Relaxed structures: Y3Ag2Al

In Y3Ag2Al, every Y atom was replaced by Sc, La or Lu. Each began in the structure of Y3Ag2Al, and the atoms and the lattice relaxed within its symmetry.

Y3Ag2Al (P-3m1), relaxed in LDA (Quantum ESPRESSO):
{"group": "P-3m1", "cell": {"a": 4.983, "c": 6.183}, "sites": [["Ag", "2d", "1/3", "2/3", 0.7948], ["Al", "1b", 0, 0, 0.5], ["Y", "1a", 0, 0, 0], ["Y", "2d", "1/3", "2/3", 0.3156]]}

Sc3Ag2Al (P-3m1), relaxed in PBEsol (our DFT code):
{"group": "P-3m1", "cell": {"a": 4.767, "c": 5.883}, "sites": [["Ag", "2d", "1/3", "2/3", 0.7941], ["Al", "1b", 0, 0, 0.5], ["Sc", "1a", 0, 0, 0], ["Sc", "2d", "1/3", "2/3", 0.3134]]}

Sc3Ag2Al (P-3m1), relaxed in LDA (Quantum ESPRESSO):
{"group": "P-3m1", "cell": {"a": 4.698, "c": 5.813}, "sites": [["Ag", "2d", "1/3", "2/3", 0.7888], ["Al", "1b", 0, 0, 0.5], ["Sc", "1a", 0, 0, 0], ["Sc", "2d", "1/3", "2/3", 0.3092]]}

La3Ag2Al (P-3m1), relaxed in PBEsol (our DFT code):
{"group": "P-3m1", "cell": {"a": 5.286, "c": 6.569}, "sites": [["Ag", "2d", "1/3", "2/3", 0.7916], ["Al", "1b", 0, 0, 0.5], ["La", "1a", 0, 0, 0], ["La", "2d", "1/3", "2/3", 0.3112]]}

Lu3Ag2Al (P-3m1), relaxed in PBEsol (our DFT code):
{"group": "P-3m1", "cell": {"a": 4.947, "c": 6.088}, "sites": [["Ag", "2d", "1/3", "2/3", 0.8052], ["Al", "1b", 0, 0, 0.5], ["Lu", "1a", 0, 0, 0], ["Lu", "2d", "1/3", "2/3", 0.3205]]}

Lu3Ag2Al (P-3m1), held on the lattice of Y3Ag2Al, relaxed in r2SCAN (our DFT code):
{"group": "P-3m1", "cell": {"a": 5.115, "c": 6.318}, "sites": [["Ag", "2d", "1/3", "2/3", 0.813], ["Al", "1b", 0, 0, 0.5], ["Lu", "1a", 0, 0, 0], ["Lu", "2d", "1/3", "2/3", 0.3258]]}

Lu3Ag2Al (P-3m1), held on the lattice of Y3Ag2Al, relaxed in PBEsol (our DFT code):
{"group": "P-3m1", "cell": {"a": 5.052, "c": 6.258}, "sites": [["Ag", "2d", "1/3", "2/3", 0.8065], ["Al", "1b", 0, 0, 0.5], ["Lu", "1a", 0, 0, 0], ["Lu", "2d", "1/3", "2/3", 0.3227]]}
